Relaxed structures from a DFT study of these cases:
- Mg on Zn's site with added H near the interface of amorphous Al2O3 on amorphous InGaZn4O7
- Mg on Zn's site near the interface of amorphous Al2O3 on amorphous InGaZn4O7

They can include metastable forms and reference structures, such as a clean host or a free molecule. Learned potentials proposed many of the starting structures, and made any amorphous part.

A periodic cell (Al52Ga11In11MgO155Zn43, charge -1, net moment 1 μB), relaxed in HSE06:
273
Lattice="11 0 0 0 11 0 0 0 25.5228" pbc="T T T"
Al 3.615 1.343 0.02
Zn 3.561 4.387 0.038
O 5.505 3.874 0.147
Zn 0.555 1.345 0.196
O 8.56 7.758 0.158
Al 10.686 4.582 0.324
Zn 2.214 6.99 0.387
Zn 10.509 7.9 0.437
Zn 5.085 8.628 0.365
Ga 6.636 0.493 0.494
O 7.002 9.725 0.56
In 7.57 5.814 0.667
O 3.196 8.852 0.761
Zn 8.61 2.287 1.418
O 2.993 5.612 1.414
O 6.002 7.201 1.405
O 3.951 1.852 1.675
O 10.425 1.543 1.812
O 7.754 3.975 2.042
O 6.861 1.357 2.093
O 10.871 4.469 2.101
O 0.876 7.596 2.078
In 7.745 8.444 2.109
In 5.706 3.195 2.269
Zn 4.461 6.516 2.381
O 8.638 6.568 2.523
Zn 1.366 5.68 2.582
Zn 2.374 8.904 2.618
Zn 10.721 10.892 2.798
O 9.542 9.344 2.946
Ga 3.058 0.966 3.049
O 1.685 10.685 3.021
Zn 0.327 2.787 3.158
O 4.863 4.871 3.313
Zn 10.512 7.694 3.541
In 8.925 4.815 3.632
O 3.8 7.917 3.616
O 6.967 9.583 3.632
O 4.411 0.012 3.83
O 2.174 2.446 3.789
Zn 6.324 0.646 3.854
O 5.552 2.532 4.366
Zn 5.285 8.959 4.436
O 1.948 5.471 4.456
Ga 8.65 10.006 4.6
O 10.19 3.379 4.687
In 3.423 3.861 4.668
O 10.281 0.156 4.779
Zn 5.757 5.726 4.832
O 0.939 8.393 4.855
O 9.947 6.325 5.01
Zn 2.615 7.307 5.081
Zn 1.03 10.341 5.198
O 7.577 5.017 5.281
O 7.682 0.427 5.352
O 6.356 7.38 5.553
Zn 4.282 0.508 5.713
In 0.368 4.831 5.753
O 8.924 8.648 5.817
Zn 9.432 1.579 5.907
Ga 8.133 6.866 5.904
O 4.657 4.651 6.095
O 2.429 0.247 6.198
In 6.457 3.236 6.183
O 5.085 9.758 6.201
In 10.762 7.963 6.59
O 1.837 3.6 6.68
O 3.259 7.735 6.85
Zn 6.641 10.816 6.91
O 5.388 1.471 7.035
Zn 1.523 1.681 7.018
O 8.193 2.46 7.149
Zn 5.326 8.129 7.214
O 0.564 6.189 7.433
Zn 2.801 9.608 7.431
O 0.768 9.492 7.485
O 10.712 1.485 7.598
O 8.714 6.891 7.738
Zn 4.696 5.129 7.978
O 6.265 4.052 8.21
Zn 2.334 6.801 8.241
Zn 9.703 2.882 8.531
Ga 1.983 3.847 8.537
O 5.608 6.774 8.542
O 6.769 9.68 8.463
Zn 4.239 1.196 8.576
Zn 0.048 10.845 8.645
Zn 6.995 2.362 8.795
Zn 7.322 5.64 8.829
O 2.571 2.137 8.927
O 3.842 10.316 8.933
Zn 10.264 5.742 8.961
O 3.132 5.13 9.138
In 8.32 8.515 9.111
O 0.414 4.028 9.441
O 8.803 4.483 9.364
O 9.512 10.119 9.697
O 5.684 1.416 9.944
O 2.373 7.739 9.873
O 8.57 2.048 10.079
Zn 5.708 10.256 10.099
O 10.462 7.098 10.337
O 1.171 10.969 10.269
O 7.556 7.122 10.438
Zn 5.558 7.296 10.404
In 2.852 9.623 10.688
Ga 8.574 0.372 10.808
In 2.146 1.696 10.987
Ga 8.438 3.678 11.108
Ga 1.115 7.261 11.083
Zn 3.488 5.111 11.221
O 4.767 8.855 11.248
Ga 5.415 2.471 11.406
O 6.623 3.885 11.385
Zn 0.409 4.41 11.395
Zn 10.779 9.945 11.391
O 7.173 10.424 11.393
O 3.721 3.19 11.56
Mg 8.998 6.931 11.741
O 3.477 0.322 11.837
O 9.6 4.932 11.869
O 4.958 6.151 11.95
O 1.727 5.768 12.077
O 1.216 8.816 12.058
O 9.796 0.418 12.165
O 0.733 2.661 12.173
O 9.423 8.652 12.657
Zn 6.474 5.301 12.783
O 8.478 2.636 12.915
Zn 4.737 7.86 12.975
Zn 7.786 9.608 13.026
Ga 10.197 1.953 13.115
O 5.63 1.634 13.155
Al 4.112 0.541 13.434
O 8.023 6.266 13.584
Zn 0.033 8.591 13.697
Zn 9.655 5.254 13.819
O 3.021 7.537 13.898
Zn 4.304 3.26 14.05
Al 2.017 6.074 14.031
Ga 7.12 2.42 14.122
O 6.346 8.334 14.107
Zn 1.563 2.698 14.157
O 0.235 6.675 14.245
O 3.184 1.665 14.31
O 6.196 4.072 14.344
O 2.732 4.435 14.251
O 0.191 1.249 14.434
O 10.565 3.746 14.422
O 4.231 9.993 14.351
O 7.226 10.639 14.622
O 1.248 9.635 14.859
Al 7.574 7.32 14.961
Al 2.864 8.925 14.956
Al 5.8 9.761 15.25
Al 0.374 0.008 15.573
O 7.798 1.889 15.782
O 9.03 7.837 15.85
Al 8.13 0.182 15.995
O 4.351 5.689 16.018
O 1.838 6.014 16.008
O 9.72 10.429 15.976
Al 10.78 3.791 16.133
Al 5.897 4.776 16.053
Al 0.206 6.713 16.062
O 4.596 3.245 16.159
Al 2.977 4.43 16.151
O 6.818 6.375 16.218
O 1.505 3.261 16.278
O 5.335 0.166 16.561
O 10.113 5.434 16.604
O 3.181 8.414 16.601
O 6.348 8.899 16.702
O 7.399 4.163 16.978
Al 9.73 8.964 16.971
O 0.908 0.55 17.075
Al 4.843 1.784 17.109
O 0.33 8.192 17.073
O 9.852 2.891 17.254
Al 3.496 6.49 17.401
Al 1.626 2.005 17.544
Al 7.964 2.546 17.526
Al 8.55 5.372 17.542
O 7.735 10.997 17.734
Al 6.412 7.454 17.785
Al 1.92 8.65 17.837
O 3.292 1.531 17.946
O 3.073 4.723 17.939
Al 6.077 10.242 17.978
O 6.17 2.34 18.205
O 5.013 6.563 18.432
O 7.771 6.597 18.563
O 2.411 7.191 18.626
O 9.485 9.43 18.67
O 2.215 10.034 18.84
O 1.094 2.943 18.935
O 8.789 1.896 19.081
Al 10.194 3.076 19.103
O 9.16 4.577 19.099
O 5.984 8.817 19.077
Al 8.937 0.136 19.236
O 5.089 0.128 19.328
Al 3.331 0.335 19.253
Al 2.511 4.188 19.495
Al 5.736 3.095 19.717
O 6.444 4.69 20.046
O 3.943 3.103 20.103
O 1.131 5.295 20.068
Al 8.172 5.629 20.148
Al 5.185 5.93 20.07
O 0.73 8.412 20.146
Al 10.004 8.506 20.064
O 10.671 0.252 20.258
Al 2.027 6.956 20.333
Al 1.177 10.146 20.423
O 9.324 7.001 20.457
O 3.566 5.572 20.629
Al 5.046 8.635 20.565
O 7.756 10.806 20.553
O 2.445 0.415 20.787
Al 6.107 0.34 20.869
O 10.522 3.027 20.937
O 3.318 8.324 20.97
O 5.905 2.066 21.14
O 5.857 7.148 21.181
Al 0.564 4.358 21.417
O 9.518 9.188 21.639
Al 10.742 1.426 21.663
O 5.3 9.976 21.654
Al 4.259 2.626 21.842
O 2.183 3.76 22.026
O 8.368 5.548 22.013
O 1.838 6.637 22.131
Al 9.026 7.295 22.183
Al 8.408 10.486 22.222
O 0.941 10.078 22.356
O 9.233 1.127 22.518
Al 3.281 5.327 22.501
Al 2.345 0.319 22.581
Al 2.983 8.057 22.742
O 3.96 1.141 22.757
O 4.713 4.076 22.805
O 1.067 1.621 22.911
O 10.778 4.816 22.947
O 6.835 0.322 22.972
O 7.632 7.933 22.999
O 4.216 6.814 23.147
Al 5.978 7.207 23.077
Al 8.948 4.587 23.335
O 10.441 7.489 23.252
O 7.552 3.377 23.386
Al 10.614 9.301 23.367
Al 5.064 10.552 23.377
Al 7.895 1.658 23.54
O 3.256 9.836 23.465
Al 0.823 6.353 23.648
Al 1.645 3.265 23.758
O 8.961 9.943 23.883
Al 6.037 4.212 23.997
O 2.272 5.082 24.069
O 5.751 8.859 24.077
O 6.541 5.87 24.199
O 1.946 7.857 24.21
Al 7.698 8.884 24.548
O 3.016 2.733 24.742
Al 2.116 9.565 24.987
O 5.043 0.403 25.063
O 0.391 3.164 25.076
O 9.075 4.741 25.108
O 0.297 9.52 25.068
O 8.004 1.468 25.259
O 2.167 0.322 25.446
O 0.339 6.15 25.405

A periodic cell (Al52Ga11HIn11MgO155Zn43, charge +1), relaxed in r2SCAN:
274
Lattice="11 0 0 0 11 0 0 0 25.5228" pbc="T T T"
O 2.183 0.32 0.018
Al 3.624 1.355 0.041
Zn 3.571 4.389 0.047
Zn 0.559 1.333 0.187
O 5.521 3.894 0.167
O 8.565 7.757 0.179
Zn 2.28 6.941 0.336
Al 10.685 4.585 0.354
Zn 10.526 7.906 0.441
Zn 5.096 8.643 0.381
Ga 6.652 0.506 0.504
O 7.008 9.735 0.587
In 7.564 5.826 0.657
O 3.211 8.83 0.786
Zn 8.623 2.323 1.406
O 2.998 5.601 1.447
O 6.018 7.206 1.438
O 3.963 1.889 1.697
O 10.43 1.575 1.828
O 6.878 1.378 2.111
O 7.771 3.999 2.061
O 10.856 4.482 2.148
O 0.869 7.614 2.108
In 7.752 8.459 2.127
In 5.715 3.211 2.263
Zn 4.465 6.529 2.382
Zn 1.357 5.717 2.579
O 8.711 6.62 2.586
Zn 2.373 8.887 2.61
Zn 10.701 10.909 2.76
Ga 3.062 0.969 3.029
O 9.549 9.371 2.968
O 1.68 10.685 3.028
Zn 0.341 2.787 3.17
O 4.888 4.891 3.321
Zn 10.491 7.686 3.536
In 8.962 4.827 3.635
O 3.803 7.916 3.633
O 6.965 9.589 3.672
Zn 6.316 0.63 3.829
O 2.169 2.427 3.818
O 4.401 10.991 3.821
O 5.488 2.523 4.376
Zn 5.269 8.969 4.437
O 1.959 5.478 4.451
In 3.443 3.859 4.649
Ga 8.678 10.028 4.609
O 10.218 3.384 4.72
O 10.316 0.185 4.784
Zn 5.763 5.772 4.823
O 0.96 8.417 4.873
O 9.973 6.337 5.058
Zn 2.63 7.304 5.095
Zn 1.103 10.376 5.054
O 7.699 0.476 5.316
O 7.583 5.029 5.268
O 6.385 7.398 5.581
Zn 4.281 0.538 5.687
In 0.393 4.85 5.763
O 8.953 8.675 5.846
Zn 9.451 1.603 5.894
Ga 8.168 6.875 5.911
O 4.649 4.693 6.085
O 2.429 0.213 6.208
In 6.459 3.263 6.156
O 5.049 9.768 6.213
In 10.81 8.002 6.612
O 1.832 3.573 6.659
Zn 6.66 10.825 6.827
O 3.289 7.715 6.862
O 5.392 1.471 7.018
Zn 1.501 1.652 6.998
O 8.213 2.494 7.127
Zn 5.369 8.136 7.219
O 0.603 6.191 7.449
Zn 2.861 9.599 7.41
O 10.704 1.454 7.601
O 8.737 6.864 7.746
O 0.861 9.371 7.71
Zn 4.678 5.168 7.963
O 6.252 4.084 8.178
Zn 2.347 6.847 8.285
O 6.839 9.637 8.336
Zn 4.216 1.266 8.533
Zn 9.73 2.869 8.536
Ga 1.981 3.841 8.513
O 5.597 6.796 8.576
Zn 0.065 10.837 8.659
Zn 7.026 2.421 8.767
Zn 7.323 5.639 8.82
O 2.541 2.113 8.898
Zn 10.263 5.729 8.946
O 3.902 10.321 8.968
O 3.119 5.126 9.126
In 8.375 8.489 9.123
O 8.798 4.465 9.343
O 0.396 4.006 9.4
O 9.498 10.141 9.705
Zn 5.761 10.4 9.776
O 5.697 1.46 9.883
O 2.534 7.693 9.978
O 8.56 2.03 10.066
O 10.475 7.119 10.292
O 1.141 10.995 10.312
O 7.569 7.097 10.438
Zn 5.593 7.218 10.453
In 2.827 9.648 10.704
Ga 8.486 0.351 10.776
In 2.151 1.713 11.003
Ga 8.429 3.672 11.097
Ga 1.124 7.266 11.073
Zn 3.446 5.102 11.202
O 6.603 3.898 11.326
O 7.06 10.328 11.297
Ga 5.405 2.475 11.39
Zn 0.39 4.392 11.364
O 4.819 8.786 11.436
Zn 10.745 9.99 11.431
O 3.701 3.181 11.501
H 5.521 9.401 11.725
O 3.53 0.305 11.805
O 9.594 4.933 11.842
Mg 9.011 6.912 11.751
O 1.694 5.744 12.045
O 4.947 6.094 11.952
O 1.205 8.836 12.033
O 0.66 2.635 12.129
O 9.6 0.357 12.243
O 9.428 8.65 12.616
Zn 6.502 5.259 12.771
O 8.436 2.666 12.885
Zn 7.929 9.746 13.029
O 5.632 1.619 13.122
Ga 10.142 1.948 13.12
Zn 4.739 7.586 13.205
Al 4.114 0.527 13.433
O 8.021 6.252 13.563
Zn 0.024 8.579 13.685
Zn 9.625 5.197 13.809
O 2.948 7.502 13.886
Al 1.935 6.036 14.022
Ga 7.096 2.425 14.119
Zn 4.289 3.262 14.072
O 6.306 8.281 14.142
Zn 1.53 2.675 14.152
O 2.702 4.412 14.212
O 0.158 6.652 14.173
O 0.206 1.175 14.345
O 3.165 1.665 14.264
O 6.173 4.075 14.331
O 4.215 9.974 14.341
O 10.522 3.674 14.405
O 7.205 10.622 14.587
O 1.228 9.601 14.843
Al 2.845 8.905 14.947
Al 7.588 7.298 14.961
Al 5.786 9.733 15.251
Al 0.35 10.98 15.546
O 7.785 1.882 15.753
O 9.091 7.794 15.815
O 1.73 5.971 15.94
O 9.69 10.403 15.94
Al 8.109 0.175 15.979
O 4.321 5.704 15.987
Al 0.099 6.721 16.014
O 4.578 3.246 16.146
Al 10.745 3.765 16.13
Al 2.917 4.451 16.132
Al 5.875 4.771 16.064
O 6.831 6.36 16.225
O 1.479 3.235 16.252
O 5.331 0.152 16.544
O 10.055 5.397 16.562
O 3.185 8.387 16.588
O 6.424 8.91 16.703
O 0.88 0.529 17.046
O 7.369 4.135 16.986
Al 9.726 8.957 16.972
Al 4.825 1.779 17.1
O 0.323 8.178 17.066
O 9.833 2.841 17.25
Al 3.531 6.494 17.422
Al 1.603 1.982 17.529
Al 7.942 2.51 17.538
Al 8.515 5.357 17.536
O 7.733 0.048 17.729
Al 6.429 7.463 17.802
Al 1.913 8.637 17.832
O 3.274 1.522 17.929
O 3.047 4.738 17.912
Al 6.083 10.254 17.984
O 6.146 2.324 18.204
O 5.043 6.53 18.426
O 7.787 6.607 18.568
O 2.433 7.193 18.633
O 9.461 9.43 18.665
O 2.21 10.034 18.827
O 1.083 2.937 18.917
O 8.764 1.911 19.124
Al 10.184 3.071 19.111
O 9.166 4.576 19.087
O 5.958 8.816 19.068
Al 3.324 0.336 19.248
O 5.084 0.131 19.327
Al 8.938 0.148 19.252
Al 2.497 4.182 19.47
Al 5.734 3.096 19.719
O 3.932 3.112 20.094
O 6.457 4.688 20.057
O 1.135 5.291 20.071
Al 5.196 5.928 20.087
O 0.724 8.407 20.135
Al 9.995 8.501 20.061
Al 8.188 5.62 20.157
O 10.67 0.254 20.259
Al 2.023 6.957 20.339
Al 1.178 10.14 20.419
O 9.34 6.988 20.472
O 3.57 5.587 20.639
Al 5.031 8.648 20.574
O 7.744 10.797 20.558
O 2.442 0.421 20.787
Al 6.097 0.348 20.868
O 10.531 3.032 20.948
O 3.3 8.345 20.981
O 5.892 2.071 21.149
O 5.853 7.163 21.19
Al 0.571 4.362 21.429
O 9.519 9.186 21.645
Al 10.74 1.429 21.672
O 5.291 9.987 21.667
Al 4.24 2.639 21.845
O 8.37 5.547 22.032
O 2.19 3.76 22.055
O 1.827 6.641 22.146
Al 9.026 7.297 22.195
Al 8.399 10.48 22.229
O 0.95 10.064 22.359
O 9.229 1.125 22.519
Al 3.286 5.342 22.513
Al 2.347 0.318 22.58
O 3.954 1.153 22.775
O 4.712 4.09 22.813
Al 2.966 8.079 22.753
O 1.061 1.612 22.946
O 6.833 0.324 23
O 10.791 4.812 22.973
O 7.63 7.942 23.01
Al 5.971 7.226 23.086
O 4.206 6.839 23.166
Al 8.958 4.579 23.345
O 10.43 7.495 23.288
O 7.553 3.381 23.401
Al 10.615 9.313 23.379
Al 5.067 10.571 23.392
Al 7.899 1.661 23.548
O 3.253 9.853 23.5
Al 0.812 6.359 23.663
Al 1.642 3.268 23.779
O 8.964 9.95 23.9
Al 6.04 4.221 23.995
O 2.283 5.1 24.101
O 5.756 8.874 24.101
O 6.531 5.886 24.213
O 1.93 7.874 24.231
Al 7.702 8.891 24.56
O 3.02 2.74 24.76
Al 2.121 9.573 25.023
O 5.051 0.417 25.09
O 0.396 3.165 25.116
O 9.077 4.737 25.131
O 0.296 9.551 25.098
O 8.029 1.477 25.275
O 0.349 6.152 25.441

A periodic cell (Al52Ga11HIn11MgO155Zn43, net moment 1 μB), relaxed in r2SCAN:
274
Lattice="11 0 0 0 11 0 0 0 25.5228" pbc="T T T"
Al 3.615 1.358 0.043
Zn 3.563 4.397 0.048
Zn 0.556 1.344 0.225
O 5.51 3.886 0.156
O 8.557 7.755 0.167
Al 10.68 4.579 0.353
Zn 2.229 6.976 0.394
Zn 5.082 8.629 0.387
Ga 6.634 0.501 0.518
Zn 10.507 7.896 0.456
O 7.001 9.731 0.587
In 7.558 5.81 0.667
O 3.198 8.846 0.789
Zn 8.606 2.308 1.427
O 2.991 5.603 1.442
O 6.002 7.199 1.427
O 3.951 1.879 1.698
O 10.412 1.558 1.83
O 6.861 1.368 2.122
O 7.745 3.983 2.06
O 10.854 4.472 2.138
O 0.873 7.603 2.092
In 7.739 8.445 2.136
In 5.689 3.206 2.288
Zn 4.462 6.517 2.398
O 8.684 6.587 2.542
Zn 1.356 5.689 2.6
Zn 2.374 8.892 2.642
Zn 10.695 10.899 2.789
O 9.54 9.348 2.98
O 1.673 10.685 3.026
Ga 3.056 0.967 3.052
Zn 0.326 2.784 3.18
O 4.876 4.887 3.353
Zn 10.508 7.682 3.547
In 8.933 4.825 3.645
O 3.803 7.91 3.641
O 6.956 9.563 3.692
Zn 6.324 0.609 3.844
O 2.156 2.432 3.816
O 4.407 10.978 3.813
O 5.458 2.502 4.409
O 1.939 5.479 4.469
Zn 5.25 8.972 4.486
Ga 8.667 10.01 4.634
O 10.19 3.375 4.717
In 3.417 3.859 4.699
O 10.301 0.168 4.795
Zn 5.731 5.802 4.861
O 0.971 8.419 4.854
O 9.946 6.352 5.048
Zn 2.631 7.289 5.111
Zn 1.102 10.382 5.099
O 7.557 5.048 5.277
O 7.678 0.446 5.354
O 6.361 7.416 5.649
Zn 4.323 0.608 5.671
In 0.361 4.851 5.783
Zn 9.44 1.609 5.883
Ga 8.152 6.883 5.947
O 8.941 8.68 5.892
O 4.646 4.704 6.122
O 2.464 0.28 6.164
In 6.452 3.29 6.17
O 4.993 9.784 6.251
In 10.821 8.034 6.61
O 1.86 3.603 6.675
O 3.309 7.695 6.869
Zn 6.635 10.802 6.88
Zn 1.506 1.683 6.965
O 5.428 1.482 7.063
O 8.213 2.512 7.121
Zn 5.375 8.143 7.309
Zn 2.93 9.626 7.344
O 0.586 6.224 7.458
O 10.716 1.487 7.584
O 0.904 9.457 7.601
O 8.679 6.859 7.789
Zn 4.669 5.168 8.005
O 6.239 4.067 8.218
Zn 2.353 6.835 8.277
O 6.756 9.605 8.393
Zn 4.221 1.227 8.549
Zn 9.718 2.919 8.487
Ga 1.986 3.849 8.534
Zn 0.088 10.858 8.618
Zn 6.99 2.363 8.735
O 5.549 6.785 8.694
O 2.573 2.14 8.947
Zn 7.279 5.646 8.859
Zn 10.237 5.77 8.925
O 3.857 10.332 8.96
O 3.117 5.122 9.2
In 8.314 8.485 9.171
O 8.791 4.5 9.345
O 0.384 4.02 9.394
O 9.526 10.128 9.659
O 5.693 1.425 9.918
O 8.582 2.06 10.028
O 2.466 7.698 9.954
Zn 5.711 10.3 9.956
O 1.118 0.009 10.308
O 10.442 7.127 10.316
O 7.533 7.086 10.521
Zn 5.551 7.177 10.613
Ga 8.546 0.379 10.7
In 2.789 9.649 10.674
In 2.155 1.716 11.005
Ga 8.435 3.686 11.057
Ga 1.1 7.26 11.073
O 4.81 8.896 11.198
O 6.611 3.908 11.329
Zn 0.371 4.387 11.334
Zn 3.453 5.123 11.253
O 7.17 10.369 11.29
Ga 5.429 2.469 11.387
Zn 10.746 9.966 11.393
O 3.74 3.196 11.643
Mg 9.013 6.924 11.777
O 3.475 0.302 11.85
O 9.585 4.93 11.855
O 1.199 8.829 12.043
O 1.654 5.739 12.065
H 5.106 9.044 12.106
O 9.623 0.364 12.222
O 0.683 2.649 12.155
O 4.898 6.094 12.178
O 9.445 8.655 12.64
Zn 6.571 5.272 12.74
O 8.443 2.663 12.873
Zn 8.045 9.895 12.97
O 5.648 1.598 13.129
Ga 10.151 1.954 13.109
Al 4.116 0.532 13.452
O 8.039 6.264 13.594
Zn 0.037 8.582 13.685
Zn 9.613 5.174 13.811
Zn 4.274 3.292 13.934
O 2.866 7.469 13.912
Al 1.838 6.018 13.994
Ga 7.1 2.424 14.095
Zn 1.545 2.638 14.148
Zn 4.678 6.838 14.05
O 2.689 4.429 14.21
O 0.108 6.644 14.196
O 3.208 1.68 14.33
O 6.179 4.073 14.32
O 6.147 8.093 14.313
O 4.205 9.973 14.339
O 0.197 1.171 14.35
O 10.52 3.664 14.409
O 7.197 10.479 14.588
Al 2.831 8.914 14.903
O 1.217 9.609 14.854
Al 7.601 7.283 15.002
Al 5.754 9.642 15.256
Al 0.328 10.979 15.55
O 7.762 1.823 15.718
O 4.378 5.776 15.851
O 1.718 5.957 15.947
O 9.104 7.772 15.857
O 9.674 10.39 15.942
Al 8.067 0.118 15.964
Al 0.072 6.708 16.032
Al 10.729 3.743 16.132
Al 2.899 4.437 16.09
Al 5.909 4.706 16.065
O 1.475 3.222 16.238
O 4.579 3.294 16.15
O 6.92 6.287 16.285
O 5.331 0.132 16.545
O 10.038 5.37 16.571
O 3.196 8.373 16.553
O 6.464 8.907 16.744
O 7.382 4.062 16.979
Al 9.737 8.956 16.986
O 0.868 0.513 17.054
Al 4.815 1.778 17.059
O 0.332 8.175 17.072
O 9.837 2.783 17.239
Al 3.526 6.527 17.372
Al 1.597 1.969 17.516
Al 7.941 2.435 17.53
Al 8.46 5.36 17.509
O 7.733 0.077 17.732
O 3.09 4.77 17.85
Al 6.447 7.475 17.843
Al 1.924 8.646 17.817
O 3.272 1.516 17.904
Al 6.081 10.266 18.003
O 6.128 2.297 18.185
O 5.049 6.512 18.373
O 7.783 6.603 18.606
O 2.453 7.205 18.617
O 9.449 9.425 18.671
O 2.227 10.036 18.815
O 1.095 2.961 18.883
O 8.758 1.911 19.14
Al 10.177 3.072 19.094
O 9.162 4.571 19.061
O 5.936 8.814 19.08
Al 3.331 0.345 19.244
O 5.084 0.13 19.345
Al 8.941 0.148 19.265
Al 2.513 4.205 19.418
Al 5.729 3.084 19.698
O 6.454 4.676 20.029
O 1.15 5.294 20.044
O 3.924 3.119 20.054
Al 5.204 5.924 20.056
O 0.731 8.411 20.115
Al 10.001 8.491 20.061
O 10.668 0.253 20.248
Al 8.206 5.605 20.154
Al 2.036 6.962 20.327
Al 1.181 10.14 20.413
O 9.373 6.968 20.474
O 3.574 5.593 20.605
Al 5.02 8.646 20.588
O 7.735 10.792 20.554
O 2.435 0.424 20.776
Al 6.094 0.354 20.904
O 10.548 3.03 20.921
O 3.29 8.348 20.979
O 5.873 2.08 21.138
O 5.848 7.155 21.172
Al 0.593 4.359 21.408
O 9.515 9.182 21.633
Al 10.738 1.432 21.664
O 5.283 9.979 21.677
Al 4.209 2.654 21.826
O 2.213 3.748 22.034
O 8.367 5.539 22.023
O 1.829 6.635 22.131
Al 9.028 7.289 22.192
Al 8.397 10.475 22.224
O 0.943 10.065 22.348
O 9.225 1.125 22.51
Al 3.291 5.341 22.502
Al 2.341 0.322 22.578
O 3.947 1.156 22.753
O 4.715 4.097 22.791
Al 2.962 8.074 22.756
O 1.059 1.62 22.922
O 10.796 4.801 22.947
O 6.824 0.331 22.973
O 7.627 7.942 22.996
O 4.208 6.838 23.146
Al 5.973 7.217 23.082
Al 8.959 4.572 23.34
O 10.436 7.489 23.272
O 7.551 3.375 23.39
Al 10.613 9.306 23.381
Al 5.055 10.563 23.399
O 3.246 9.85 23.491
Al 7.895 1.657 23.552
Al 0.822 6.352 23.662
Al 1.642 3.268 23.773
O 8.956 9.947 23.889
Al 6.034 4.215 23.991
O 2.277 5.091 24.077
O 5.752 8.868 24.1
O 6.531 5.879 24.199
O 1.937 7.861 24.231
Al 7.695 8.886 24.561
O 3.025 2.743 24.748
Al 2.113 9.572 25.022
O 5.041 0.417 25.08
O 0.396 3.163 25.104
O 9.076 4.732 25.118
O 0.291 9.532 25.088
O 8.007 1.47 25.276
O 0.34 6.145 25.426
O 2.17 0.328 25.502
